Relaxed structures from a DFT study of SiBrCH3 adsorbed on Si-terminated NbSi2(10-12)

They can include metastable forms and reference structures, such as a clean host or a free molecule. Learned potentials proposed many of the starting structures, and made any amorphous part.

A slab (BrCH3Nb27Si61), relaxed in rev-vdW-DF2 with the first 45 atoms held:
93
Lattice="14.3393 0 0 -4.658 10.7008 0 0 0 25" pbc="T T F"
Si 10.837 1.617 6
Si 6.56 2.243 6.037
Si -0.275 5.184 6
Si 9.787 5.81 6.037
Si 2.952 8.751 6
Si -1.325 9.377 6.037
Si 13.782 0.504 6.487
Si 2.67 4.071 6.487
Si 5.897 7.638 6.487
Nb 8.364 0.541 6.881
Si 4.105 1.081 6.863
Nb 11.592 4.108 6.881
Si 7.332 4.648 6.863
Nb 0.479 7.674 6.881
Si 10.559 8.215 6.863
Nb 0.284 2.986 7.313
Nb 3.511 6.553 7.313
Nb 6.738 10.12 7.313
Nb 1.702 0.082 7.744
Nb 4.929 3.648 7.744
Nb 8.156 7.215 7.744
Si 9.119 3.031 7.763
Si -1.993 6.598 7.763
Si 1.234 10.165 7.763
Si 12.238 1.901 8.138
Si 1.126 5.468 8.138
Si 4.353 9.035 8.138
Si 6.803 2.023 8.588
Si 2.526 2.649 8.626
Si 10.03 5.59 8.588
Si 5.753 6.216 8.626
Si -1.082 9.157 8.588
Si 8.981 9.783 8.626
Si 9.748 0.911 9.076
Si -1.364 4.478 9.076
Si 1.863 8.045 9.076
Nb 4.331 0.947 9.47
Si 0.071 1.487 9.451
Nb 7.558 4.514 9.47
Si 3.298 5.054 9.451
Nb 10.785 8.081 9.47
Si 6.525 8.621 9.451
Nb 10.589 3.393 9.901
Nb -0.523 6.96 9.901
Nb 2.704 10.526 9.901
Nb 12.003 0.493 10.306
Si 5.079 3.422 10.32
Nb 0.892 4.061 10.313
Si 8.297 7.005 10.314
Nb 4.118 7.626 10.303
Si -2.793 10.564 10.321
Si 8.224 2.305 10.71
Si 11.459 5.854 10.738
Si 0.336 9.439 10.709
Si 12.834 3.07 11.177
Si 5.962 6.004 11.233
Si 1.724 6.633 11.178
Si 9.169 9.561 11.223
Si 4.95 10.185 11.175
Si 2.73 2.434 11.252
Si 5.701 1.327 11.712
Si 8.928 4.934 11.709
Si -2.15 8.461 11.695
Nb 0.309 1.388 12.042
Nb 3.544 4.951 12.035
Nb 6.769 8.516 12.037
Si 10.516 1.855 12.209
Si -0.639 5.454 12.205
Si 2.578 9.018 12.204
Nb 3.362 0.207 12.41
Nb 6.58 3.778 12.398
Nb 9.846 7.351 12.393
Nb 7.957 0.844 12.854
Si 1.172 3.801 12.95
Nb 11.185 4.455 12.934
Si 4.393 7.343 12.944
Nb 0.092 8.022 12.872
Si 12.299 0.195 12.957
Si 4.194 2.643 13.217
Si -3.69 9.794 13.157
Si 7.396 6.214 13.289
Si 8.89 3.167 13.452
Si 12.847 2.613 13.564
Si 1.707 6.169 13.577
Si -2.141 6.877 13.586
Si 4.914 9.707 13.574
Si 1.034 10.421 13.602
Si 9.17 6.876 14.798
Br 10.298 4.929 15.699
H 7.984 8.602 16.091
C 8.619 7.747 16.368
H 9.502 8.121 16.909
H 8.055 7.074 17.028

A slab (BrCH3Nb27Si61), relaxed in rev-vdW-DF2 with the first 45 atoms held:
93
Lattice="14.3393 0 0 -4.658 10.7008 0 0 0 25" pbc="T T F"
Si 10.837 1.617 6
Si 6.56 2.243 6.037
Si -0.275 5.184 6
Si 9.787 5.81 6.037
Si 2.952 8.751 6
Si -1.325 9.377 6.037
Si 13.782 0.504 6.487
Si 2.67 4.071 6.487
Si 5.897 7.638 6.487
Nb 8.364 0.541 6.881
Si 4.105 1.081 6.863
Nb 11.592 4.108 6.881
Si 7.332 4.648 6.863
Nb 0.479 7.674 6.881
Si 10.559 8.215 6.863
Nb 0.284 2.986 7.313
Nb 3.511 6.553 7.313
Nb 6.738 10.12 7.313
Nb 1.702 0.082 7.744
Nb 4.929 3.648 7.744
Nb 8.156 7.215 7.744
Si 9.119 3.031 7.763
Si -1.993 6.598 7.763
Si 1.234 10.165 7.763
Si 12.238 1.901 8.138
Si 1.126 5.468 8.138
Si 4.353 9.035 8.138
Si 6.803 2.023 8.588
Si 2.526 2.649 8.626
Si 10.03 5.59 8.588
Si 5.753 6.216 8.626
Si -1.082 9.157 8.588
Si 8.981 9.783 8.626
Si 9.748 0.911 9.076
Si -1.364 4.478 9.076
Si 1.863 8.045 9.076
Nb 4.331 0.947 9.47
Si 0.071 1.487 9.451
Nb 7.558 4.514 9.47
Si 3.298 5.054 9.451
Nb 10.785 8.081 9.47
Si 6.525 8.621 9.451
Nb 10.589 3.393 9.901
Nb -0.523 6.96 9.901
Nb 2.704 10.526 9.901
Nb 12.013 0.487 10.308
Si 5.085 3.429 10.323
Nb 0.894 4.055 10.303
Si 8.302 6.995 10.329
Nb 4.12 7.628 10.312
Si -2.792 10.572 10.318
Si 8.22 2.303 10.71
Si 11.459 5.871 10.711
Si 0.331 9.435 10.713
Si 12.829 3.063 11.174
Si 5.954 5.997 11.244
Si 1.723 6.637 11.182
Si 4.946 10.207 11.184
Si 2.73 2.434 11.253
Si 9.201 9.551 11.281
Si 5.707 1.335 11.712
Si 8.934 4.889 11.701
Si -2.226 8.479 11.784
Nb 0.305 1.402 12.03
Nb 3.538 4.954 12.038
Nb 6.755 8.525 12.034
Si 10.455 1.891 12.205
Si -0.618 5.444 12.18
Si 2.579 9.031 12.215
Nb 3.364 0.208 12.407
Nb 6.588 3.778 12.414
Nb 9.814 7.3 12.445
Si 12.275 0.232 12.939
Nb 7.964 0.892 12.867
Si 1.168 3.794 12.942
Nb 11.194 4.438 12.861
Nb 0.073 8.017 12.867
Si 4.389 7.357 12.952
Si 4.189 2.637 13.216
Si 7.415 6.208 13.219
Si -3.713 9.909 13.284
Si 12.813 2.603 13.579
Si 8.926 3.29 13.605
Si 1.696 6.169 13.582
Si -2.152 6.768 13.591
Si 4.898 9.72 13.577
Si 1.035 10.426 13.592
Si 9.769 8.293 14.863
H 7.458 9.014 15.465
C 8.38 8.814 16.027
Br -2.829 8.031 16.367
H 8.663 9.708 16.602
H 8.195 7.991 16.735

A slab (BrCH3Nb27Si61), relaxed in rev-vdW-DF2 with the first 45 atoms held:
93
Lattice="14.3393 0 0 -4.658 10.7008 0 0 0 25" pbc="T T F"
Si 10.837 1.617 6
Si 6.56 2.243 6.037
Si -0.275 5.184 6
Si 9.787 5.81 6.037
Si 2.952 8.751 6
Si -1.325 9.377 6.037
Si 13.782 0.504 6.487
Si 2.67 4.071 6.487
Si 5.897 7.638 6.487
Nb 8.364 0.541 6.881
Si 4.105 1.081 6.863
Nb 11.592 4.108 6.881
Si 7.332 4.648 6.863
Nb 0.479 7.674 6.881
Si 10.559 8.215 6.863
Nb 0.284 2.986 7.313
Nb 3.511 6.553 7.313
Nb 6.738 10.12 7.313
Nb 1.702 0.082 7.744
Nb 4.929 3.648 7.744
Nb 8.156 7.215 7.744
Si 9.119 3.031 7.763
Si -1.993 6.598 7.763
Si 1.234 10.165 7.763
Si 12.238 1.901 8.138
Si 1.126 5.468 8.138
Si 4.353 9.035 8.138
Si 6.803 2.023 8.588
Si 2.526 2.649 8.626
Si 10.03 5.59 8.588
Si 5.753 6.216 8.626
Si -1.082 9.157 8.588
Si 8.981 9.783 8.626
Si 9.748 0.911 9.076
Si -1.364 4.478 9.076
Si 1.863 8.045 9.076
Nb 4.331 0.947 9.47
Si 0.071 1.487 9.451
Nb 7.558 4.514 9.47
Si 3.298 5.054 9.451
Nb 10.785 8.081 9.47
Si 6.525 8.621 9.451
Nb 10.589 3.393 9.901
Nb -0.523 6.96 9.901
Nb 2.704 10.526 9.901
Nb 11.996 0.496 10.301
Si 5.087 3.426 10.319
Nb 0.897 4.059 10.318
Si 8.308 6.985 10.321
Nb 4.124 7.626 10.308
Si -2.777 10.566 10.339
Si 8.218 2.316 10.709
Si 11.44 5.873 10.712
Si 0.322 9.451 10.721
Si 12.831 3.067 11.181
Si 1.741 6.623 11.15
Si 9.152 9.544 11.183
Si 4.953 10.19 11.161
Si 2.724 2.415 11.252
Si 5.955 6 11.263
Si 5.702 1.332 11.709
Si 8.932 4.894 11.713
Si -2.188 8.484 11.723
Nb 0.287 1.376 12.027
Nb 3.544 4.946 12.035
Nb 6.762 8.512 12.035
Si 10.461 1.898 12.204
Si -0.649 5.435 12.2
Si 2.555 9.031 12.182
Nb 6.584 3.768 12.409
Nb 9.803 7.344 12.413
Nb 3.334 0.214 12.498
Nb 7.978 0.886 12.846
Si 12.266 0.215 12.934
Nb 11.188 4.436 12.866
Si 4.366 7.38 12.944
Nb 0.087 7.982 12.855
Si 1.159 3.739 12.965
Si 4.198 2.677 13.195
Si 7.431 6.202 13.214
Si -3.832 9.791 13.165
Si 1.671 6.09 13.526
Si -2.213 6.82 13.543
Si 12.778 2.573 13.579
Si 8.919 3.295 13.603
Si 4.971 9.764 13.555
Si 1.124 10.46 13.643
Si -0.15 9.004 15.134
Br -1.876 10.583 15.454
H 1.393 8.146 16.856
C 0.464 8.735 16.89
H 0.655 9.688 17.403
H -0.291 8.169 17.458

A slab (BrCH3Nb27Si61), relaxed in rev-vdW-DF2 with the first 45 atoms held:
93
Lattice="14.3393 0 0 -4.658 10.7008 0 0 0 25" pbc="T T F"
Si 10.837 1.617 6
Si 6.56 2.243 6.037
Si -0.275 5.184 6
Si 9.787 5.81 6.037
Si 2.952 8.751 6
Si -1.325 9.377 6.037
Si 13.782 0.504 6.487
Si 2.67 4.071 6.487
Si 5.897 7.638 6.487
Nb 8.364 0.541 6.881
Si 4.105 1.081 6.863
Nb 11.592 4.108 6.881
Si 7.332 4.648 6.863
Nb 0.479 7.674 6.881
Si 10.559 8.215 6.863
Nb 0.284 2.986 7.313
Nb 3.511 6.553 7.313
Nb 6.738 10.12 7.313
Nb 1.702 0.082 7.744
Nb 4.929 3.648 7.744
Nb 8.156 7.215 7.744
Si 9.119 3.031 7.763
Si -1.993 6.598 7.763
Si 1.234 10.165 7.763
Si 12.238 1.901 8.138
Si 1.126 5.468 8.138
Si 4.353 9.035 8.138
Si 6.803 2.023 8.588
Si 2.526 2.649 8.626
Si 10.03 5.59 8.588
Si 5.753 6.216 8.626
Si -1.082 9.157 8.588
Si 8.981 9.783 8.626
Si 9.748 0.911 9.076
Si -1.364 4.478 9.076
Si 1.863 8.045 9.076
Nb 4.331 0.947 9.47
Si 0.071 1.487 9.451
Nb 7.558 4.514 9.47
Si 3.298 5.054 9.451
Nb 10.785 8.081 9.47
Si 6.525 8.621 9.451
Nb 10.589 3.393 9.901
Nb -0.523 6.96 9.901
Nb 2.704 10.526 9.901
Nb 12.007 0.489 10.312
Si 5.065 3.422 10.315
Nb 0.892 4.061 10.303
Si 8.319 6.99 10.319
Nb 4.119 7.631 10.311
Si -2.799 10.56 10.321
Si 8.221 2.287 10.748
Si 11.446 5.879 10.708
Si 0.329 9.443 10.711
Si 2.728 2.436 11.244
Si 12.841 3.062 11.169
Si 5.954 5.998 11.216
Si 1.723 6.631 11.179
Si 9.186 9.565 11.249
Si 4.948 10.205 11.177
Si 5.715 1.348 11.699
Si 8.934 4.885 11.726
Si -2.184 8.468 11.715
Nb 0.314 1.381 12.036
Nb 3.533 4.946 12.027
Nb 6.77 8.521 12.035
Si 10.47 1.886 12.21
Si -0.641 5.458 12.204
Si 2.613 8.992 12.203
Nb 3.354 0.219 12.42
Nb 6.568 3.797 12.439
Nb 9.81 7.338 12.414
Si 12.288 0.233 12.95
Nb 7.967 0.868 12.93
Si 1.167 3.776 12.942
Nb 11.219 4.467 12.85
Nb 0.074 7.989 12.855
Si 4.422 7.313 12.953
Si 4.197 2.649 13.233
Si 7.399 6.239 13.178
Si -3.705 9.773 13.221
Si 1.004 10.331 13.477
Si 12.829 2.614 13.563
Si 9.029 3.312 13.636
Si 1.67 6.132 13.573
Si -2.189 6.855 13.597
Si 4.969 9.72 13.552
Si 6.999 3.505 14.911
Br 7.283 1.246 15.717
H 6.892 5.496 16.381
C 6.855 4.412 16.555
H 5.884 4.162 17.012
H 7.656 4.121 17.247

A slab (BrCH3Nb27Si61), relaxed in rev-vdW-DF2 with the first 45 atoms held:
93
Lattice="14.3393 0 0 -4.658 10.7008 0 0 0 25" pbc="T T F"
Si 10.837 1.617 6
Si 6.56 2.243 6.037
Si -0.275 5.184 6
Si 9.787 5.81 6.037
Si 2.952 8.751 6
Si -1.325 9.377 6.037
Si 13.782 0.504 6.487
Si 2.67 4.071 6.487
Si 5.897 7.638 6.487
Nb 8.364 0.541 6.881
Si 4.105 1.081 6.863
Nb 11.592 4.108 6.881
Si 7.332 4.648 6.863
Nb 0.479 7.674 6.881
Si 10.559 8.215 6.863
Nb 0.284 2.986 7.313
Nb 3.511 6.553 7.313
Nb 6.738 10.12 7.313
Nb 1.702 0.082 7.744
Nb 4.929 3.648 7.744
Nb 8.156 7.215 7.744
Si 9.119 3.031 7.763
Si -1.993 6.598 7.763
Si 1.234 10.165 7.763
Si 12.238 1.901 8.138
Si 1.126 5.468 8.138
Si 4.353 9.035 8.138
Si 6.803 2.023 8.588
Si 2.526 2.649 8.626
Si 10.03 5.59 8.588
Si 5.753 6.216 8.626
Si -1.082 9.157 8.588
Si 8.981 9.783 8.626
Si 9.748 0.911 9.076
Si -1.364 4.478 9.076
Si 1.863 8.045 9.076
Nb 4.331 0.947 9.47
Si 0.071 1.487 9.451
Nb 7.558 4.514 9.47
Si 3.298 5.054 9.451
Nb 10.785 8.081 9.47
Si 6.525 8.621 9.451
Nb 10.589 3.393 9.901
Nb -0.523 6.96 9.901
Nb 2.704 10.526 9.901
Nb 12.007 0.483 10.298
Si 5.091 3.423 10.329
Nb 0.886 4.063 10.306
Si 8.318 7.006 10.311
Nb 4.128 7.625 10.312
Si -2.799 10.555 10.318
Si 8.208 2.297 10.71
Si 11.451 5.866 10.704
Si 0.336 9.438 10.708
Si 2.699 2.409 11.201
Si 12.839 3.06 11.169
Si 1.721 6.639 11.18
Si 9.181 9.566 11.247
Si 4.945 10.197 11.177
Si 5.948 5.988 11.312
Si 5.702 1.327 11.72
Si 8.915 4.886 11.724
Si -2.163 8.463 11.705
Nb 0.307 1.378 12.04
Nb 3.521 4.943 12.028
Nb 6.765 8.534 12.025
Si 10.498 1.885 12.205
Si -0.648 5.462 12.207
Si 2.563 9.024 12.21
Nb 3.361 0.197 12.4
Nb 9.839 7.339 12.378
Nb 6.549 3.755 12.46
Nb 7.969 0.875 12.849
Si 12.281 0.216 12.94
Si 1.159 3.791 12.942
Nb 11.201 4.459 12.851
Nb 0.084 8.018 12.861
Si 4.355 7.357 12.954
Si 4.085 2.632 13.166
Si 7.542 6.336 13.228
Si -3.678 9.772 13.197
Si 12.829 2.619 13.56
Si 8.915 3.248 13.597
Si 1.674 6.148 13.578
Si -2.188 6.851 13.593
Si 4.924 9.733 13.576
Si 1.048 10.422 13.61
Si 8.026 4.926 15.016
Br 5.957 3.995 15.586
H 9.753 5.978 16.431
C 8.791 5.485 16.637
H 8.122 6.193 17.146
H 8.963 4.617 17.29
